Relaxed structures: Fdd2 Y3Ge5(010) on P-62m Pd2Si(10-10)

3 cells of Y3Ge5(010) on 5 of Pd2Si(10-10), with [10-1] along [1-213]; the film is strained by −0.9% and −3.5% in the plane and +1.5% along its normal. The learned potential PET-MAD placed the film on the substrate, for up to three pairs of terminations. DFT then relaxed up to 6 Å on each side of the interface, with the rest of the substrate held and the rest of the film rigid, and the same atoms of each slab alone.

The interface (45 Ge, 90 Pd, 45 Si and 27 Y atoms), relaxed in r2SCAN+rVV10:
207
Lattice="3.4917 6.4656 0 -13.967 6.4656 0 0 0 43.2" pbc="T T F"
Pd -1.746 1.715 7.326
Pd -12.221 8.18 7.326
Pd -8.729 8.18 7.326
Pd -5.238 8.18 7.326
Pd -1.746 8.18 7.326
Si -6.982 3.35 7.388
Si -3.49 3.35 7.388
Si 0.001 3.35 7.388
Si -10.474 9.816 7.388
Si -6.982 9.816 7.388
Pd -10.473 5.903 7.651
Pd -6.982 5.903 7.651
Pd -3.49 5.903 7.651
Pd 0.002 5.903 7.651
Pd -10.473 12.369 7.651
Pd -8.729 4.128 8.827
Pd -5.237 4.128 8.827
Pd -1.746 4.128 8.827
Pd 1.746 4.128 8.827
Pd -8.729 10.594 8.827
Si -12.219 6.555 9.162
Si -8.727 6.555 9.162
Si -5.236 6.555 9.162
Si -1.744 6.555 9.162
Si 1.748 6.555 9.162
Pd -3.492 2.016 9.575
Pd 0 2.016 9.575
Pd -10.476 8.481 9.575
Pd -6.984 8.481 9.575
Pd -3.492 8.481 9.575
Pd -10.475 5.158 10.756
Pd -6.983 5.158 10.756
Pd -3.491 5.158 10.756
Pd 0 5.158 10.756
Pd -10.475 11.624 10.756
Si -5.234 3.237 11.076
Si -1.742 3.237 11.076
Si 1.749 3.237 11.076
Si -8.726 9.702 11.076
Si -5.234 9.702 11.076
Pd -1.746 0.843 11.432
Pd -12.222 7.308 11.432
Pd -8.73 7.308 11.432
Pd -5.238 7.308 11.432
Pd -1.746 7.308 11.432
Si 0 0 12.922
Pd -3.492 2.544 12.922
Pd 0 2.544 12.922
Pd -8.729 4.753 12.922
Pd -5.238 4.753 12.922
Pd -1.746 4.753 12.922
Pd 1.746 4.753 12.922
Si -10.475 6.466 12.922
Si -6.983 6.466 12.922
Si -3.492 6.466 12.922
Si 0 6.466 12.922
Pd -10.475 9.009 12.922
Pd -6.983 9.009 12.922
Pd -3.492 9.009 12.922
Pd -8.729 11.219 12.922
Pd -1.746 0.856 14.405
Pd -12.221 7.322 14.405
Pd -8.729 7.322 14.405
Pd -5.238 7.322 14.405
Pd -1.746 7.322 14.405
Si -5.238 3.233 14.789
Si -1.746 3.233 14.789
Si 1.746 3.233 14.789
Si -8.729 9.698 14.789
Si -5.238 9.698 14.789
Pd -10.475 5.194 15.125
Pd -6.984 5.194 15.125
Pd -3.492 5.194 15.125
Pd 0 5.194 15.125
Pd -10.475 11.659 15.125
Pd -3.492 1.961 16.318
Pd 0 1.961 16.318
Pd -10.475 8.427 16.318
Pd -6.983 8.427 16.318
Pd -3.492 8.427 16.318
Si -12.221 6.466 16.655
Si -8.729 6.466 16.655
Si -5.238 6.466 16.655
Si -1.746 6.466 16.655
Si 1.746 6.466 16.655
Pd -8.729 4.089 17.038
Pd -5.238 4.089 17.038
Pd -1.746 4.089 17.038
Pd 1.746 4.089 17.038
Pd -8.729 10.555 17.038
Pd -10.474 5.877 18.345
Pd -10.491 12.31 18.306
Pd -1.658 1.555 18.525
Si -3.514 3.185 18.502
Pd -6.93 5.745 18.51
Pd -3.567 5.74 18.55
Pd -1.777 7.923 18.519
Pd -8.58 7.981 18.508
Si -3.496 9.608 18.464
Si -10.438 9.661 18.456
Si 0.04 3.305 18.6
Pd 0.07 5.773 18.6
Pd -12.272 8.043 18.555
Pd -5.308 8.005 18.569
Si -7.006 9.851 18.562
Pd -8.594 4.074 19.955
Pd -1.8 4.063 19.997
Pd -8.896 10.798 19.97
Pd -5.369 3.913 20.066
Pd 1.939 4.155 20.09
Si -5.265 6.315 20.285
Si -1.752 6.394 20.401
Si 1.862 6.529 20.476
Si -12.239 6.712 20.503
Pd -10.284 8.32 20.536
Pd -3.425 1.779 20.585
Si -8.171 6.589 20.571
Pd -3.514 8.145 20.836
Pd -7.233 8.865 20.837
Pd 0.003 1.992 20.916
Pd -10.281 5.626 21.34
Pd -3.75 5.115 21.926
Pd -0.02 4.932 21.991
Si -5.273 9.556 22.096
Pd -10.244 11.947 22.123
Si -2.148 3.091 22.153
Si -9.25 9.714 22.155
Pd -7.281 4.911 22.325
Si -5.495 3.16 22.394
Pd -5.746 7.166 22.397
Si -11.944 10.176 22.45
Pd -1.409 7.306 22.607
Pd -11.758 7.808 22.742
Pd 1.568 7.225 22.845
Pd -8.65 7.45 22.899
Y -10.676 5.013 23.961
Ge -2.593 4.599 24.061
Y -0.163 2.888 24.247
Ge -13.224 6.585 24.251
Y -3.612 7.282 24.292
Ge -6.034 8.816 24.256
Ge -0.335 5.84 24.365
Ge -6.718 3.728 24.602
Ge -10.065 7.671 25.056
Y -10.68 10.536 25.245
Y -3.708 2.074 25.342
Y -7.129 6.37 25.443
Ge 2.155 6.839 25.53
Ge -8.127 9.14 25.558
Ge -4.596 4.782 25.678
Ge 0.774 3.889 26.807
Ge -9.799 5.849 26.835
Y -1.842 5.263 26.938
Y -12.38 7.427 26.925
Ge -2.732 8.169 26.936
Y -5.324 9.585 26.969
Ge -1.251 2.377 27.17
Ge -4.799 6.711 27.288
Ge -8.484 11.038 27.352
Ge -7.73 5.655 28.35
Ge -11.234 9.941 28.34
Y 1.645 6.198 28.432
Ge -0.715 7.81 28.351
Y -8.848 8.325 28.404
Y -5.348 4.04 28.502
Ge -2.642 4.016 29.516
Ge -13.118 6.171 29.516
Ge -6.134 8.326 29.516
Y 0.003 2.951 29.857
Ge -7.933 3.682 29.937
Y -10.472 5.106 29.857
Ge -0.95 5.838 29.937
Y -3.489 7.261 29.857
Ge -11.425 7.993 29.937
Y -3.491 1.862 31.297
Ge -4.446 4.747 31.257
Y -6.983 6.172 31.297
Ge 2.538 6.902 31.257
Ge -7.937 9.057 31.257
Y -10.475 10.483 31.297
Ge -6.143 2.919 31.691
Ge 0.841 5.075 31.691
Ge -9.635 7.23 31.691
Ge -0.765 2.479 32.738
Ge -4.256 6.79 32.738
Ge -7.748 11.1 32.738
Y -1.867 5.148 32.766
Y -12.342 7.303 32.766
Y -5.358 9.459 32.766
Ge -8.245 5.621 33.926
Ge -1.261 7.776 33.926
Ge -11.737 9.931 33.926
Y -5.337 4.173 34.224
Y 1.647 6.328 34.224
Y -8.829 8.483 34.224
Ge -2.717 2.613 34.368
Ge -6.208 6.923 34.368
Ge -9.7 11.234 34.368
Y -0.099 3.073 35.569
Y -10.575 5.228 35.569
Y -3.591 7.383 35.569
Ge -7.847 3.79 35.731
Ge -0.864 5.945 35.731
Ge -11.339 8.1 35.731
Ge -2.853 4.555 35.908
Ge -13.328 6.711 35.908
Ge -6.345 8.866 35.908

The strained slab of Fdd2 Y3Ge5(010) alone (45 Ge and 27 Y atoms), relaxed in r2SCAN+rVV10:
72
Lattice="3.4917 6.4656 0 -13.967 6.4656 0 0 0 25.6" pbc="T T F"
Ge -2.713 4.367 6.747
Ge -13.148 6.652 6.947
Ge -5.988 8.894 6.88
Ge -0.774 5.829 7.016
Y -0.242 2.909 7.134
Y -10.704 5.112 7.117
Y -3.553 7.21 7.151
Ge -6.491 3.462 8.03
Ge -9.956 7.758 7.997
Y -3.662 1.964 8.337
Y -7.055 6.366 8.433
Ge 2.334 6.876 8.41
Ge -7.926 9.123 8.374
Ge -4.469 4.819 8.474
Y -10.496 10.666 8.473
Ge 0.779 4 9.622
Ge -9.724 5.943 9.789
Y -1.86 5.247 9.875
Y -12.371 7.483 9.855
Ge -2.768 8.102 9.855
Y -5.348 9.611 9.891
Ge -1.158 2.403 10.04
Ge -4.835 6.731 10.23
Ge -8.281 11.069 10.22
Ge -0.698 7.859 11.242
Y -5.35 4.066 11.344
Ge -7.709 5.73 11.294
Y 1.657 6.251 11.329
Y -8.836 8.413 11.31
Ge -11.272 9.989 11.29
Ge -2.632 4.058 12.425
Ge -13.107 6.213 12.425
Ge -6.124 8.369 12.425
Y 0.013 2.993 12.766
Ge -7.923 3.725 12.847
Y -10.462 5.149 12.766
Ge -0.939 5.88 12.847
Y -3.478 7.304 12.766
Ge -11.414 8.035 12.847
Ge -0.944 0.478 14.166
Y -3.481 1.904 14.206
Ge -4.435 4.789 14.166
Y -6.973 6.215 14.206
Ge -7.927 9.099 14.166
Y -10.464 10.525 14.206
Ge -6.132 2.962 14.6
Ge 0.851 5.117 14.6
Ge -9.624 7.272 14.6
Ge -0.754 2.522 15.648
Ge -4.246 6.832 15.648
Ge -7.738 11.142 15.648
Y -1.856 5.191 15.675
Y -12.331 7.346 15.675
Y -5.348 9.501 15.675
Ge -8.235 5.663 16.835
Ge -1.251 7.818 16.835
Ge -11.726 9.973 16.835
Y -5.326 4.215 17.133
Y 1.657 6.371 17.133
Y -8.818 8.526 17.133
Ge -2.706 2.655 17.277
Ge -6.198 6.966 17.277
Ge -9.69 11.276 17.277
Y -0.089 3.115 18.478
Y -10.564 5.271 18.478
Y -3.581 7.426 18.478
Ge -7.837 3.832 18.64
Ge -0.854 5.988 18.64
Ge -11.329 8.143 18.64
Ge -2.843 4.598 18.817
Ge -13.318 6.753 18.817
Ge -6.335 8.908 18.817

The interface (45 Ge, 90 Pd, 45 Si and 27 Y atoms), relaxed in r2SCAN+rVV10:
207
Lattice="3.4917 6.4656 0 -13.967 6.4656 0 0 0 43.2" pbc="T T F"
Pd -6.987 4.78 7.193
Pd -3.495 4.78 7.193
Pd -0.003 4.78 7.193
Pd -10.478 11.245 7.193
Pd -6.987 11.245 7.193
Si -5.239 3.169 7.453
Si -1.747 3.169 7.453
Si -12.222 9.635 7.453
Si -8.73 9.635 7.453
Si -5.239 9.635 7.453
Pd -12.224 7.233 7.668
Pd -8.732 7.233 7.668
Pd -5.24 7.233 7.668
Pd -1.748 7.233 7.668
Pd 1.743 7.233 7.668
Si -10.478 6.455 9.135
Si -6.986 6.455 9.135
Si -3.494 6.455 9.135
Si -0.002 6.455 9.135
Si -10.478 12.921 9.135
Pd -3.493 2.493 9.155
Pd -0.001 2.493 9.155
Pd -10.477 8.958 9.155
Pd -6.985 8.958 9.155
Pd -3.493 8.958 9.155
Pd -8.732 4.771 9.323
Pd -5.24 4.771 9.323
Pd -1.748 4.771 9.323
Pd 1.744 4.771 9.323
Pd -8.732 11.237 9.323
Pd -1.748 0.859 10.67
Pd -12.223 7.324 10.67
Pd -8.731 7.324 10.67
Pd -5.239 7.324 10.67
Pd -1.748 7.324 10.67
Si -5.23 3.208 11.094
Si -1.738 3.208 11.094
Si -12.214 9.674 11.094
Si -8.722 9.674 11.094
Si -5.23 9.674 11.094
Pd -10.476 5.247 11.462
Pd -6.984 5.247 11.462
Pd -3.492 5.247 11.462
Pd -0.001 5.247 11.462
Pd -10.476 11.713 11.462
Pd -3.492 1.961 12.586
Pd 0 1.961 12.586
Pd -10.475 8.427 12.586
Pd -6.983 8.427 12.586
Pd -3.492 8.427 12.586
Si -12.221 6.466 12.922
Si -8.729 6.466 12.922
Si -5.238 6.466 12.922
Si -1.746 6.466 12.922
Si 1.746 6.466 12.922
Pd -8.729 4.089 13.306
Pd -5.238 4.089 13.306
Pd -1.746 4.089 13.306
Pd 1.746 4.089 13.306
Pd -8.729 10.555 13.306
Pd -1.746 1.52 14.789
Si -6.984 3.233 14.789
Si -3.492 3.233 14.789
Si 0 3.233 14.789
Pd -10.475 5.777 14.789
Pd -6.983 5.777 14.789
Pd -3.492 5.777 14.789
Pd 0 5.777 14.789
Pd -12.221 7.986 14.789
Pd -8.729 7.986 14.789
Pd -5.238 7.986 14.789
Pd -1.746 7.986 14.789
Si -10.475 9.698 14.789
Si -6.983 9.698 14.789
Pd -10.475 12.242 14.789
Pd -8.729 4.089 16.272
Pd -5.238 4.089 16.272
Pd -1.746 4.089 16.272
Pd 1.746 4.089 16.272
Pd -8.729 10.555 16.272
Si -12.221 6.466 16.655
Si -8.729 6.466 16.655
Si -5.238 6.466 16.655
Si -1.746 6.466 16.655
Si 1.746 6.466 16.655
Pd -3.492 1.961 16.992
Pd 0 1.961 16.992
Pd -10.475 8.427 16.992
Pd -6.983 8.427 16.992
Pd -3.492 8.427 16.992
Pd -10.48 5.377 18.02
Pd -6.994 5.229 18.147
Pd -0.018 5.314 18.121
Pd -10.496 11.737 18.119
Pd -3.448 5.139 18.241
Si -8.726 9.667 18.439
Si -5.208 3.229 18.497
Si -1.7 3.258 18.525
Si 1.643 3.265 18.493
Si -5.18 9.632 18.474
Pd -1.708 0.918 18.914
Pd -8.716 7.349 18.935
Pd -5.162 7.262 18.934
Pd -12.269 7.375 18.924
Pd -1.836 7.356 18.965
Pd -8.849 4.738 20.231
Pd -8.648 11.257 20.171
Pd -5.292 4.713 20.349
Pd 1.665 4.771 20.316
Pd -10.532 9.017 20.313
Pd -3.493 2.534 20.433
Pd -1.607 4.735 20.397
Si -7.018 6.388 20.375
Si -10.491 6.504 20.385
Si -0.024 6.509 20.371
Pd -6.878 8.913 20.362
Si -10.431 12.901 20.394
Si -3.466 6.396 20.547
Pd 0.087 2.478 20.64
Pd -3.626 8.899 20.661
Pd 1.739 7.214 21.781
Si -8.683 9.625 21.822
Pd -8.778 7.261 21.881
Pd -5.364 7.025 22.043
Pd -1.623 7.172 22.045
Si -5.301 3.168 22.143
Pd -12.127 7.178 22.076
Si -12.089 9.545 22.241
Si -1.774 3.115 22.269
Pd -10.404 11.371 22.334
Pd -7.299 4.732 22.446
Si -5.427 9.432 22.405
Pd -3.436 4.906 22.494
Pd -7.022 11.217 22.525
Pd 0.119 4.666 22.742
Ge -8.012 6.536 24.118
Ge -11.978 5.776 24.266
Ge -1.382 8.501 24.251
Ge 2.294 4.336 24.39
Y 1.172 7.083 24.4
Ge -2.72 3.504 24.541
Ge -5.603 7.863 24.48
Y -9.188 9.28 24.496
Y -5.5 4.934 24.558
Y -5.643 10.533 25.479
Ge 0.073 4.444 25.559
Y -2.262 6.125 25.577
Y -12.577 8.263 25.567
Ge -10.024 6.76 25.801
Ge -3.265 8.833 25.806
Ge -1.268 1.587 26.935
Ge -8.234 10.234 27.046
Y -7.343 7.291 27.077
Y -10.897 11.572 27.109
Y -3.909 2.918 27.165
Ge -4.756 5.874 27.163
Ge 0.237 6.496 27.299
Ge -6.778 4.373 27.394
Ge -10.25 8.7 27.415
Ge -2.725 5.468 28.54
Ge -13.249 7.593 28.484
Ge -6.24 9.784 28.492
Y -0.35 3.863 28.582
Y -10.83 6.043 28.633
Y -3.859 8.199 28.665
Ge -8.131 5.999 29.687
Ge -1.147 8.154 29.687
Ge -11.623 10.309 29.687
Y -5.486 4.934 30.028
Y 1.498 7.089 30.028
Y -8.977 9.244 30.028
Ge -2.946 3.51 30.109
Ge -6.438 7.82 30.109
Ge -9.93 12.131 30.109
Ge 0.541 4.574 31.428
Ge -9.934 6.729 31.428
Ge -2.951 8.884 31.428
Y -1.996 6 31.468
Y -12.472 8.155 31.468
Y -5.488 10.31 31.468
Ge -1.156 2.747 31.863
Ge -4.648 7.058 31.863
Ge -8.139 11.368 31.863
Y -3.863 2.821 32.937
Ge -6.253 4.462 32.91
Ge 0.73 6.617 32.91
Y -7.355 7.131 32.937
Ge -9.745 8.773 32.91
Y -10.847 11.441 32.937
Ge 0.234 1.138 34.097
Ge -3.258 5.448 34.097
Ge -6.75 9.759 34.097
Y -0.35 4.001 34.395
Y -10.825 6.156 34.395
Y -3.842 8.311 34.395
Ge -8.205 4.596 34.539
Ge -1.222 6.751 34.539
Ge -11.697 8.906 34.539
Y -5.588 5.056 35.74
Y 1.396 7.211 35.74
Y -9.08 9.366 35.74
Ge -2.861 3.618 35.902
Ge -6.353 7.928 35.902
Ge -9.844 12.239 35.902
Ge 2.134 4.383 36.079
Ge -8.342 6.538 36.079
Ge -1.358 8.693 36.079

The interface (45 Ge, 90 Pd, 45 Si and 27 Y atoms), relaxed in r2SCAN+rVV10:
207
Lattice="3.4917 6.4656 0 -13.967 6.4656 0 0 0 43.2" pbc="T T F"
Pd -8.734 4.073 7.122
Pd -5.242 4.073 7.122
Pd -1.75 4.073 7.122
Pd 1.741 4.073 7.122
Pd -8.734 10.538 7.122
Si -12.22 6.448 7.541
Si -8.729 6.448 7.541
Si -5.237 6.448 7.541
Si -1.745 6.448 7.541
Si 1.747 6.448 7.541
Pd -3.492 1.794 7.79
Pd -0.001 1.794 7.79
Pd -10.476 8.26 7.79
Pd -6.984 8.26 7.79
Pd -3.492 8.26 7.79
Pd -10.476 5.278 8.956
Pd -6.984 5.278 8.956
Pd -3.492 5.278 8.956
Pd -0.001 5.278 8.956
Pd -10.476 11.744 8.956
Si -5.232 3.245 9.258
Si -1.74 3.245 9.258
Si 1.752 3.245 9.258
Si -8.723 9.711 9.258
Si -5.232 9.711 9.258
Pd -1.747 0.9 9.775
Pd -12.222 7.366 9.775
Pd -8.73 7.366 9.775
Pd -5.239 7.366 9.775
Pd -1.747 7.366 9.775
Pd -8.729 4.751 11.145
Pd -5.237 4.751 11.145
Pd -1.746 4.751 11.145
Pd 1.746 4.751 11.145
Pd -8.729 11.217 11.145
Pd -3.492 2.581 11.227
Pd 0 2.581 11.227
Si -10.476 6.459 11.203
Si -6.984 6.459 11.203
Si -3.492 6.459 11.203
Si 0 6.459 11.203
Pd -10.475 9.047 11.227
Pd -6.984 9.047 11.227
Pd -3.492 9.047 11.227
Si -10.475 12.924 11.203
Pd -1.746 0.856 12.652
Pd -12.221 7.322 12.652
Pd -8.729 7.322 12.652
Pd -5.238 7.322 12.652
Pd -1.746 7.322 12.652
Si -5.238 3.233 13.036
Si -1.746 3.233 13.036
Si 1.746 3.233 13.036
Si -8.729 9.698 13.036
Si -5.238 9.698 13.036
Pd -10.475 5.194 13.372
Pd -6.984 5.194 13.372
Pd -3.492 5.194 13.372
Pd 0 5.194 13.372
Pd -10.475 11.659 13.372
Pd -3.492 1.961 14.565
Pd 0 1.961 14.565
Pd -10.475 8.427 14.565
Pd -6.983 8.427 14.565
Pd -3.492 8.427 14.565
Si -12.221 6.466 14.902
Si -8.729 6.466 14.902
Si -5.238 6.466 14.902
Si -1.746 6.466 14.902
Si 1.746 6.466 14.902
Pd -8.729 4.089 15.286
Pd -5.238 4.089 15.286
Pd -1.746 4.089 15.286
Pd 1.746 4.089 15.286
Pd -8.729 10.555 15.286
Pd -1.746 1.52 16.768
Si -6.984 3.233 16.768
Si -3.492 3.233 16.768
Si 0 3.233 16.768
Pd -10.475 5.777 16.768
Pd -6.983 5.777 16.768
Pd -3.492 5.777 16.768
Pd 0 5.777 16.768
Pd -12.221 7.986 16.768
Pd -8.729 7.986 16.768
Pd -5.238 7.986 16.768
Pd -1.746 7.986 16.768
Si -10.475 9.698 16.768
Si -6.983 9.698 16.768
Pd -10.475 12.242 16.768
Pd -8.759 4.056 18.295
Pd -5.234 4.12 18.273
Pd -1.737 4.06 18.259
Pd 1.689 4.084 18.274
Pd -8.659 10.544 18.265
Si -1.75 6.431 18.64
Si -12.132 6.456 18.595
Si -8.86 6.494 18.625
Si -5.129 6.483 18.621
Si 1.635 6.476 18.617
Pd -6.995 8.252 18.924
Pd -3.42 8.442 18.911
Pd -0.018 1.881 18.99
Pd -3.55 1.952 18.996
Pd -10.469 8.524 18.951
Pd -7.05 5.505 19.986
Pd -10.462 11.799 20.003
Pd -0.055 5.125 20.24
Pd -10.412 5.262 20.22
Pd -3.439 5.056 20.254
Si -5.421 3.228 20.504
Si 1.695 3.271 20.55
Si -8.907 9.852 20.539
Si -1.678 3.245 20.567
Si -4.747 9.868 20.606
Pd -12.101 7.343 20.826
Pd -5.003 7.431 20.841
Pd -1.803 7.257 20.913
Pd 1.631 7.315 20.898
Pd -8.856 7.486 20.924
Pd -6.849 9.347 21.7
Pd -3.627 2.701 22.014
Si 0.049 0.112 22.052
Si -6.916 6.939 22.091
Pd -5.459 4.956 22.197
Pd 0.102 2.476 22.325
Pd 1.808 4.862 22.41
Pd -8.465 4.948 22.538
Si -3.448 6.431 22.469
Si -0.062 6.48 22.458
Si -10.43 6.554 22.468
Pd -10.626 8.967 22.455
Pd -3.41 8.98 22.497
Pd -8.815 11.323 22.461
Pd -1.707 4.768 22.589
Ge -3.45 1.696 24.299
Ge -6.715 6.01 24.28
Y -8.033 8.747 24.287
Ge -1.238 3.12 24.425
Ge -10.379 4.972 24.39
Ge -10.455 10.464 24.372
Y -4.214 4.432 24.571
Y 2.442 6.684 24.62
Ge -3.896 7.397 24.727
Y -11.358 7.753 25.395
Y -4.353 10.05 25.565
Y -0.929 5.704 25.654
Ge 1.44 4.019 25.774
Ge -8.801 6.322 25.878
Ge -1.823 8.412 25.894
Ge -7.012 9.691 26.988
Ge 0.09 1.092 27.054
Y -6.078 6.814 27.093
Y -9.629 11.086 27.143
Y -2.555 2.47 27.198
Ge -3.478 5.386 27.187
Ge 1.556 6.014 27.434
Ge -5.553 3.93 27.496
Ge -9.108 8.25 27.474
Ge -11.884 7.14 28.509
Ge -5.012 9.278 28.511
Ge -1.431 5.015 28.585
Y 0.943 3.39 28.687
Y -9.539 5.515 28.665
Y -2.578 7.72 28.713
Ge -6.835 5.524 29.734
Ge 0.149 7.679 29.734
Ge -10.327 9.835 29.734
Y -4.189 4.459 30.075
Y 2.794 6.614 30.075
Y -7.681 8.77 30.075
Ge -1.65 3.035 30.155
Ge -5.142 7.346 30.155
Ge -8.634 11.656 30.155
Ge 1.837 4.099 31.475
Y -0.7 5.525 31.515
Ge -8.638 6.255 31.475
Y -11.176 7.681 31.515
Ge -1.655 8.41 31.475
Y -4.192 9.836 31.515
Ge 0.14 2.273 31.909
Ge -3.352 6.583 31.909
Ge -6.844 10.893 31.909
Y -2.567 2.346 32.984
Ge -4.957 3.987 32.956
Ge 2.026 6.143 32.956
Y -6.059 6.657 32.984
Ge -8.449 8.298 32.956
Y -9.551 10.967 32.984
Ge -1.962 4.974 34.144
Ge -12.437 7.129 34.144
Ge -5.454 9.284 34.144
Y 0.946 3.526 34.442
Y -9.529 5.681 34.442
Y -2.546 7.837 34.442
Ge -6.909 4.121 34.586
Ge 0.074 6.276 34.586
Ge -10.401 8.431 34.586
Y -4.292 4.581 35.787
Y 2.692 6.736 35.787
Y -7.784 8.892 35.787
Ge -1.565 3.143 35.949
Ge -5.057 7.454 35.949
Ge -8.548 11.764 35.949
Ge -3.554 1.753 36.126
Ge -7.046 6.064 36.126
Ge -10.537 10.374 36.126
